Crystal record: Cs2Zn3N2O (P6/mmm)

Cs2Zn3N2O was built from Cs2Zn3N2S (P6/mmm; itself a randomly generated crystal) by replacing S by O.

Method
Quantum ESPRESSO relaxed the cell in PBE, with SPMS 1.0 norm-conserving PBE pseudopotentials, cutoffs of 80 Ry for the orbitals and 320 Ry for the density, and Gaussian smearing of 0.02 eV. A copy was also relaxed with the machine-learned potential MACE-MPA-0.

Computing times, on virtual CPUs of a shared server
Method | k-points | One run
PBE (Quantum ESPRESSO) | 5×5×4 | 3.6 min on 6 CPUs
MACE-MPA-0 | n/a | under 1 s on 1 CPU
One run is the wall time to compute the 8-atom cell from scratch, at fixed geometry with those k-points, plus any analysis of its bands, orbitals and charges, which differs between methods.

A machine-learned potential finds that this structure, once disturbed, distorts and gains at least 322 meV per atom.

Structure
The crystal is hexagonal (P6/mmm). Its primitive cell in extended XYZ format, in Å:
8
Lattice="6.2613 0 0 -3.1307 5.4225 0 0 0 7.1958" pbc="T T T"
N 3.131 1.807 0
N 0 3.615 0
O 0 0 3.598
Zn 3.131 0 0
Zn 1.565 2.711 0
Zn -1.565 2.711 0
Cs 3.131 1.807 3.598
Cs 0 3.615 3.598

Properties
Property | Method and value
Formation energy (eV/atom) | PBE gives 0.024, MACE-MPA-0 gives −0.054
Volume per atom (Å³) | PBE gives 30.54, MACE-MPA-0 gives 29.34

It has no band gap in PBE.

Stability
At 0 K, MACE-MPA-0 finds it unstable against strain. In PBE it is unstable against its elements.